Relaxed structures from a DFT study of SiF2I adsorbed on Si-terminated IrSi(011) (axes b < a < c)

They can include metastable forms and reference structures, such as a clean host or a free molecule. Learned potentials proposed many of the starting structures, and made any amorphous part.

A slab (F2IIr48Si49), relaxed in rev-vdW-DF2 with the first 48 atoms held:
100
Lattice="13.176 0 0 -5.5698 11.9409 0 0 0 22.5" pbc="T T F"
Si 6.923 2.416 6
Si -0.296 2.818 6
Si 2.237 5.401 6
Si 8.194 5.803 6
Si -2.449 8.386 6
Si 3.507 8.788 6
Si 6.04 11.371 6
Si -1.179 11.774 6
Ir 0.398 0.6 6.788
Ir 4.62 2.107 6.788
Ir 8.888 3.585 6.788
Ir -0.066 5.092 6.788
Ir 4.201 6.571 6.788
Ir 8.423 8.078 6.788
Ir -0.485 9.556 6.788
Ir 3.737 11.063 6.788
Ir 6.696 0.194 7.05
Ir 10.963 1.672 7.05
Ir 2.009 3.179 7.05
Ir 6.277 4.657 7.05
Ir -2.677 6.164 7.05
Ir 1.59 7.643 7.05
Ir 5.812 9.15 7.05
Ir -3.096 10.628 7.05
Si 2.703 0.961 7.837
Si 8.66 1.364 7.837
Si 11.193 3.947 7.837
Si 3.973 4.349 7.837
Si 6.506 6.932 7.837
Si -0.713 7.334 7.837
Si 1.82 9.917 7.837
Si 7.777 10.319 7.837
Si 12.434 0.724 8.916
Si 5.215 1.126 8.916
Si 7.747 3.709 8.916
Si 0.528 4.111 8.916
Si 3.061 6.694 8.916
Si 9.018 7.096 8.916
Si -1.625 9.68 8.916
Si 4.331 10.082 8.916
Ir 10.131 0.415 9.704
Ir 1.222 1.894 9.704
Ir 5.444 3.401 9.704
Ir 9.712 4.879 9.704
Ir 0.758 6.386 9.704
Ir 5.025 7.864 9.704
Ir -3.929 9.371 9.704
Ir 0.339 10.849 9.704
Ir 7.526 1.513 9.913
Ir -1.374 2.979 9.913
Ir 2.836 4.486 9.906
Ir -1.848 7.476 9.896
Ir 2.428 8.95 9.914
Ir 6.636 10.459 9.913
Ir -2.259 11.932 9.915
Ir 7.1 5.952 9.987
Si 3.512 2.276 10.729
Si 9.518 2.65 10.729
Si -1.169 5.261 10.743
Si 4.799 5.643 10.734
Si 7.309 8.264 10.743
Si 0.134 8.619 10.743
Si 2.631 11.231 10.747
Si -4.552 11.606 10.749
Si 0.098 2.145 11.886
Si 6.152 2.543 11.876
Si 8.619 5.127 11.886
Si 1.468 5.497 11.885
Si 3.933 8.131 11.876
Si -3.227 8.488 11.878
Si -0.761 11.103 11.884
Si 5.263 11.472 11.885
Ir 6.856 0.302 12.583
Ir 10.971 1.859 12.59
Ir 2.15 3.281 12.575
Ir -2.501 6.285 12.551
Ir 1.632 7.819 12.59
Ir 5.974 9.27 12.611
Ir -3.064 10.817 12.604
Ir 4.199 1.364 12.784
Ir 8.395 2.868 12.793
Ir -0.495 4.333 12.809
Ir 3.738 5.874 12.817
Ir 8.006 7.328 12.78
Ir -0.982 8.858 12.809
Ir 3.323 10.311 12.811
Ir 7.502 11.843 12.812
Ir 6.388 4.809 12.953
Si 9.113 0.643 13.437
Si 1.866 1.067 13.412
Si 4.37 3.625 13.407
Si -0.261 6.616 13.416
Si 5.666 7.091 13.445
Si 8.236 9.6 13.422
Si 0.99 10.023 13.405
Si 10.37 4.06 13.486
Si 7.007 4.36 15.108
F 6.757 2.898 15.736
I 9.525 4.646 15.986
F 6.395 5.334 16.242

A slab (F2IIr48Si49), relaxed in rev-vdW-DF2 with the first 48 atoms held:
100
Lattice="13.176 0 0 -5.5698 11.9409 0 0 0 22.5" pbc="T T F"
Si 6.923 2.416 6
Si -0.296 2.818 6
Si 2.237 5.401 6
Si 8.194 5.803 6
Si -2.449 8.386 6
Si 3.507 8.788 6
Si 6.04 11.371 6
Si -1.179 11.774 6
Ir 0.398 0.6 6.788
Ir 4.62 2.107 6.788
Ir 8.888 3.585 6.788
Ir -0.066 5.092 6.788
Ir 4.201 6.571 6.788
Ir 8.423 8.078 6.788
Ir -0.485 9.556 6.788
Ir 3.737 11.063 6.788
Ir 6.696 0.194 7.05
Ir 10.963 1.672 7.05
Ir 2.009 3.179 7.05
Ir 6.277 4.657 7.05
Ir -2.677 6.164 7.05
Ir 1.59 7.643 7.05
Ir 5.812 9.15 7.05
Ir -3.096 10.628 7.05
Si 2.703 0.961 7.837
Si 8.66 1.364 7.837
Si 11.193 3.947 7.837
Si 3.973 4.349 7.837
Si 6.506 6.932 7.837
Si -0.713 7.334 7.837
Si 1.82 9.917 7.837
Si 7.777 10.319 7.837
Si 12.434 0.724 8.916
Si 5.215 1.126 8.916
Si 7.747 3.709 8.916
Si 0.528 4.111 8.916
Si 3.061 6.694 8.916
Si 9.018 7.096 8.916
Si -1.625 9.68 8.916
Si 4.331 10.082 8.916
Ir 10.131 0.415 9.704
Ir 1.222 1.894 9.704
Ir 5.444 3.401 9.704
Ir 9.712 4.879 9.704
Ir 0.758 6.386 9.704
Ir 5.025 7.864 9.704
Ir -3.929 9.371 9.704
Ir 0.339 10.849 9.704
Ir 7.527 1.507 9.914
Ir 7.114 5.955 9.914
Ir -1.851 7.484 9.902
Ir 2.429 8.948 9.91
Ir 6.634 10.455 9.908
Ir -2.267 11.917 9.888
Ir -1.357 3.014 9.965
Ir 2.836 4.468 9.971
Si 3.526 2.244 10.725
Si -1.177 5.291 10.691
Si 4.836 5.632 10.744
Si 7.314 8.241 10.743
Si 0.135 8.631 10.731
Si 2.629 11.231 10.741
Si -4.567 11.615 10.728
Si 9.515 2.642 10.754
Si 0.151 2.111 11.895
Si 6.136 2.506 11.882
Si 8.587 5.107 11.884
Si 1.459 5.454 11.863
Si 3.912 8.102 11.882
Si -3.242 8.438 11.875
Si -0.771 11.113 11.864
Si 5.258 11.452 11.886
Ir -2.507 6.213 12.531
Ir -3.083 10.791 12.494
Ir 6.842 0.292 12.582
Ir 10.992 1.832 12.608
Ir 6.296 4.829 12.625
Ir 1.595 7.809 12.571
Ir 5.968 9.233 12.588
Ir 4.167 1.352 12.787
Ir 8.376 2.868 12.813
Ir 3.688 5.852 12.779
Ir 8.009 7.304 12.798
Ir -1.005 8.862 12.781
Ir 3.308 10.292 12.795
Ir 7.513 11.829 12.796
Ir 2.093 3.252 12.867
Ir -0.511 4.303 12.92
Si 9.103 0.628 13.419
Si 4.432 3.616 13.446
Si -0.298 6.642 13.373
Si 5.658 7.024 13.415
Si 8.224 9.592 13.41
Si 0.976 10.015 13.403
Si 10.33 4.022 13.453
Si 1.898 0.941 13.667
Si 0.923 3.916 14.749
F 1.508 5.129 15.63
F 0.269 2.974 15.869
I 2.493 0.503 16.069

A slab (F2IIr48Si49), relaxed in rev-vdW-DF2 with the first 48 atoms held:
100
Lattice="13.176 0 0 -5.5698 11.9409 0 0 0 22.5" pbc="T T F"
Si 6.923 2.416 6
Si -0.296 2.818 6
Si 2.237 5.401 6
Si 8.194 5.803 6
Si -2.449 8.386 6
Si 3.507 8.788 6
Si 6.04 11.371 6
Si -1.179 11.774 6
Ir 0.398 0.6 6.788
Ir 4.62 2.107 6.788
Ir 8.888 3.585 6.788
Ir -0.066 5.092 6.788
Ir 4.201 6.571 6.788
Ir 8.423 8.078 6.788
Ir -0.485 9.556 6.788
Ir 3.737 11.063 6.788
Ir 6.696 0.194 7.05
Ir 10.963 1.672 7.05
Ir 2.009 3.179 7.05
Ir 6.277 4.657 7.05
Ir -2.677 6.164 7.05
Ir 1.59 7.643 7.05
Ir 5.812 9.15 7.05
Ir -3.096 10.628 7.05
Si 2.703 0.961 7.837
Si 8.66 1.364 7.837
Si 11.193 3.947 7.837
Si 3.973 4.349 7.837
Si 6.506 6.932 7.837
Si -0.713 7.334 7.837
Si 1.82 9.917 7.837
Si 7.777 10.319 7.837
Si 12.434 0.724 8.916
Si 5.215 1.126 8.916
Si 7.747 3.709 8.916
Si 0.528 4.111 8.916
Si 3.061 6.694 8.916
Si 9.018 7.096 8.916
Si -1.625 9.68 8.916
Si 4.331 10.082 8.916
Ir 10.131 0.415 9.704
Ir 1.222 1.894 9.704
Ir 5.444 3.401 9.704
Ir 9.712 4.879 9.704
Ir 0.758 6.386 9.704
Ir 5.025 7.864 9.704
Ir -3.929 9.371 9.704
Ir 0.339 10.849 9.704
Ir 7.523 1.505 9.915
Ir -1.379 2.973 9.905
Ir 2.84 4.491 9.914
Ir 7.121 5.967 9.913
Ir 2.428 8.943 9.913
Ir 6.642 10.462 9.913
Ir -2.259 11.933 9.896
Ir -1.852 7.458 9.987
Si 3.51 2.272 10.743
Si 9.509 2.652 10.728
Si -1.16 5.242 10.733
Si 4.821 5.639 10.746
Si 7.309 8.253 10.729
Si 0.154 8.624 10.742
Si 2.628 11.229 10.748
Si -4.554 11.613 10.743
Si 0.115 2.16 11.884
Si 6.138 2.51 11.884
Si 8.633 5.156 11.876
Si 1.46 5.507 11.875
Si 3.925 8.124 11.884
Si -3.243 8.485 11.885
Si -0.759 11.11 11.878
Si 5.262 11.442 11.885
Ir 6.852 0.302 12.601
Ir 10.994 1.84 12.572
Ir 2.151 3.291 12.589
Ir 6.305 4.846 12.582
Ir 1.629 7.838 12.609
Ir 5.976 9.234 12.588
Ir -3.062 10.837 12.55
Ir 4.196 1.36 12.808
Ir 8.391 2.887 12.783
Ir -0.504 4.377 12.816
Ir 3.693 5.875 12.809
Ir 7.979 7.326 12.793
Ir -0.989 8.859 12.78
Ir 3.315 10.31 12.81
Ir 7.497 11.83 12.809
Ir -2.59 6.327 12.949
Si 9.108 0.648 13.411
Si 1.86 1.066 13.415
Si 4.418 3.64 13.405
Si 10.368 3.997 13.406
Si -0.215 6.639 13.444
Si 5.66 7.036 13.436
Si 0.973 10.027 13.421
Si 8.225 9.62 13.483
Si 9.916 6.696 15.103
F 8.7 5.848 15.73
I -4.06 9.093 15.987
F -2.115 6.547 16.232

A slab (F2IIr48Si49), relaxed in rev-vdW-DF2 with the first 48 atoms held:
100
Lattice="13.176 0 0 -5.5698 11.9409 0 0 0 22.5" pbc="T T F"
Si 6.923 2.416 6
Si -0.296 2.818 6
Si 2.237 5.401 6
Si 8.194 5.803 6
Si -2.449 8.386 6
Si 3.507 8.788 6
Si 6.04 11.371 6
Si -1.179 11.774 6
Ir 0.398 0.6 6.788
Ir 4.62 2.107 6.788
Ir 8.888 3.585 6.788
Ir -0.066 5.092 6.788
Ir 4.201 6.571 6.788
Ir 8.423 8.078 6.788
Ir -0.485 9.556 6.788
Ir 3.737 11.063 6.788
Ir 6.696 0.194 7.05
Ir 10.963 1.672 7.05
Ir 2.009 3.179 7.05
Ir 6.277 4.657 7.05
Ir -2.677 6.164 7.05
Ir 1.59 7.643 7.05
Ir 5.812 9.15 7.05
Ir -3.096 10.628 7.05
Si 2.703 0.961 7.837
Si 8.66 1.364 7.837
Si 11.193 3.947 7.837
Si 3.973 4.349 7.837
Si 6.506 6.932 7.837
Si -0.713 7.334 7.837
Si 1.82 9.917 7.837
Si 7.777 10.319 7.837
Si 12.434 0.724 8.916
Si 5.215 1.126 8.916
Si 7.747 3.709 8.916
Si 0.528 4.111 8.916
Si 3.061 6.694 8.916
Si 9.018 7.096 8.916
Si -1.625 9.68 8.916
Si 4.331 10.082 8.916
Ir 10.131 0.415 9.704
Ir 1.222 1.894 9.704
Ir 5.444 3.401 9.704
Ir 9.712 4.879 9.704
Ir 0.758 6.386 9.704
Ir 5.025 7.864 9.704
Ir -3.929 9.371 9.704
Ir 0.339 10.849 9.704
Ir 7.526 1.507 9.913
Ir -1.375 2.978 9.896
Ir 2.837 4.49 9.915
Ir 7.111 5.959 9.906
Ir -1.846 7.477 9.915
Ir 2.434 8.953 9.913
Ir -2.258 11.928 9.913
Ir 6.638 10.444 9.988
Si 9.507 2.657 10.745
Si -1.176 5.258 10.744
Si 4.824 5.638 10.73
Si 7.33 8.228 10.735
Si 0.135 8.624 10.748
Si 2.623 11.239 10.731
Si -4.532 11.61 10.744
Si 3.512 2.274 10.75
Si 0.127 2.159 11.878
Si 6.149 2.49 11.886
Si 8.607 5.149 11.885
Si 1.454 5.5 11.885
Si 3.95 8.146 11.876
Si -3.223 8.497 11.876
Si -0.758 11.114 11.885
Si 5.25 11.475 11.886
Ir 6.863 0.283 12.591
Ir 11 1.887 12.552
Ir 2.169 3.292 12.604
Ir 6.311 4.83 12.576
Ir -2.533 6.28 12.591
Ir 1.622 7.837 12.584
Ir -3.054 10.828 12.612
Ir 4.202 1.359 12.812
Ir 8.383 2.879 12.81
Ir -0.487 4.35 12.81
Ir 3.707 5.878 12.785
Ir 7.989 7.366 12.818
Ir -0.99 8.865 12.812
Ir 3.297 10.316 12.797
Ir 7.504 11.849 12.782
Ir 5.903 9.318 12.952
Si 1.859 1.077 13.422
Si 4.425 3.638 13.412
Si 10.353 4.056 13.417
Si -0.265 6.63 13.406
Si 5.685 6.988 13.407
Si 8.277 9.629 13.445
Si 0.976 10.026 13.438
Si 9.112 0.669 13.487
Si 5.227 9.689 15.104
F 4.002 8.85 15.729
I 10.003 0.153 15.986
F 6.364 9.538 16.242

A slab (F2IIr48Si49), relaxed in rev-vdW-DF2 with the first 48 atoms held:
100
Lattice="13.176 0 0 -5.5698 11.9409 0 0 0 22.5" pbc="T T F"
Si 6.923 2.416 6
Si -0.296 2.818 6
Si 2.237 5.401 6
Si 8.194 5.803 6
Si -2.449 8.386 6
Si 3.507 8.788 6
Si 6.04 11.371 6
Si -1.179 11.774 6
Ir 0.398 0.6 6.788
Ir 4.62 2.107 6.788
Ir 8.888 3.585 6.788
Ir -0.066 5.092 6.788
Ir 4.201 6.571 6.788
Ir 8.423 8.078 6.788
Ir -0.485 9.556 6.788
Ir 3.737 11.063 6.788
Ir 6.696 0.194 7.05
Ir 10.963 1.672 7.05
Ir 2.009 3.179 7.05
Ir 6.277 4.657 7.05
Ir -2.677 6.164 7.05
Ir 1.59 7.643 7.05
Ir 5.812 9.15 7.05
Ir -3.096 10.628 7.05
Si 2.703 0.961 7.837
Si 8.66 1.364 7.837
Si 11.193 3.947 7.837
Si 3.973 4.349 7.837
Si 6.506 6.932 7.837
Si -0.713 7.334 7.837
Si 1.82 9.917 7.837
Si 7.777 10.319 7.837
Si 12.434 0.724 8.916
Si 5.215 1.126 8.916
Si 7.747 3.709 8.916
Si 0.528 4.111 8.916
Si 3.061 6.694 8.916
Si 9.018 7.096 8.916
Si -1.625 9.68 8.916
Si 4.331 10.082 8.916
Ir 10.131 0.415 9.704
Ir 1.222 1.894 9.704
Ir 5.444 3.401 9.704
Ir 9.712 4.879 9.704
Ir 0.758 6.386 9.704
Ir 5.025 7.864 9.704
Ir -3.929 9.371 9.704
Ir 0.339 10.849 9.704
Ir 7.542 1.524 9.948
Ir -1.373 2.976 9.9
Ir 2.836 4.489 9.909
Ir 7.113 5.963 9.892
Ir -1.848 7.476 9.912
Ir 2.428 8.954 9.915
Ir 6.64 10.459 9.915
Ir -2.262 11.925 9.906
Si 3.51 2.271 10.728
Si 9.513 2.662 10.73
Si -1.17 5.254 10.736
Si 4.816 5.644 10.728
Si 7.313 8.241 10.742
Si 0.133 8.625 10.74
Si -4.553 11.607 10.743
Si 2.617 11.23 10.763
Si 0.097 2.137 11.877
Si 6.133 2.489 11.892
Si 8.589 5.105 11.877
Si 1.45 5.477 11.881
Si 3.915 8.109 11.886
Si -3.238 8.471 11.881
Si -0.765 11.092 11.88
Si 5.244 11.438 11.881
Ir 10.935 1.866 12.537
Ir 6.289 4.84 12.531
Ir 6.839 0.277 12.624
Ir 2.161 3.257 12.574
Ir -2.533 6.24 12.574
Ir 1.607 7.82 12.582
Ir 5.961 9.232 12.604
Ir -3.084 10.812 12.593
Ir 4.196 1.34 12.76
Ir -0.487 4.327 12.802
Ir 3.677 5.845 12.786
Ir 8.003 7.31 12.792
Ir -1.004 8.844 12.797
Ir 3.312 10.296 12.825
Ir 7.474 11.841 12.791
Ir 8.322 2.863 13.052
Si 9.103 0.628 13.449
Si 1.854 1.06 13.415
Si 10.376 4.038 13.408
Si -0.277 6.614 13.405
Si 5.66 7.005 13.412
Si 8.216 9.595 13.406
Si 0.971 10.004 13.431
Si 4.398 3.628 13.486
Si 7.633 3.4 15.176
F 7.873 4.89 15.741
I 5.065 3.197 16.028
F 8.208 2.485 16.375
